Relaxed structures: Fm-3m KI(100) on I4/mmm Ba2HfS4(001)

1 cell of KI(100) on 1 of Ba2HfS4(001), with [01-1] along [010]; the film is strained by −0.7% and −0.7% in the plane and +0.4% along its normal. The learned potential PET-MAD placed the film on the substrate, for up to three pairs of terminations. DFT then relaxed up to 6 Å on each side of the interface, with the rest of the substrate held and the rest of the film rigid, and the same atoms of each slab alone.

The interface (6 Ba, 3 Hf, 6 I, 6 K and 12 S atoms), relaxed in r2SCAN+rVV10:
33
Lattice="4.9221 0 0 0 4.9221 0 0 0 56" pbc="T T F"
S 4.919 4.919 7.232
Ba 2.464 2.459 7.651
S 0.004 2.459 9.792
Hf 0.001 4.92 9.751
S 2.462 4.919 9.791
Ba 2.461 2.461 12.026
S 0 0 12.344
S 2.461 2.461 15.1
Ba 0 0 15.419
S 2.461 0 17.657
S 0 2.461 17.657
Hf 2.461 2.461 17.657
Ba 0 0 19.894
S 2.461 2.461 20.213
S 0 0 22.969
Ba 2.461 2.461 23.287
S 2.459 0.002 25.525
Hf 4.92 0.001 25.547
S 0 2.461 25.524
Ba 2.459 2.468 27.719
S 4.921 4.916 28.084
I 2.449 2.444 31.248
K 4.91 4.905 31.168
K 2.43 2.423 34.738
I 4.891 4.884 34.707
I 2.414 2.4 38.224
K 4.875 4.861 38.224
K 2.414 2.4 41.744
I 4.875 4.861 41.744
I 2.421 2.409 45.235
K 4.884 4.869 45.262
K 2.42 2.408 48.714
I 4.879 4.871 48.775

The strained slab of Fm-3m KI(100) alone (6 I and 6 K atoms), relaxed in r2SCAN+rVV10:
12
Lattice="4.9221 0 0 0 4.9221 0 0 0 30.72" pbc="T T F"
I 2.412 2.414 6.57
K 4.874 4.874 6.628
K 2.412 2.396 10.08
I 4.873 4.859 10.106
I 2.409 2.391 13.599
K 4.87 4.852 13.599
K 2.409 2.391 17.119
I 4.87 4.852 17.119
I 2.416 2.401 20.61
K 4.878 4.861 20.637
K 2.414 2.4 24.089
I 4.873 4.862 24.15
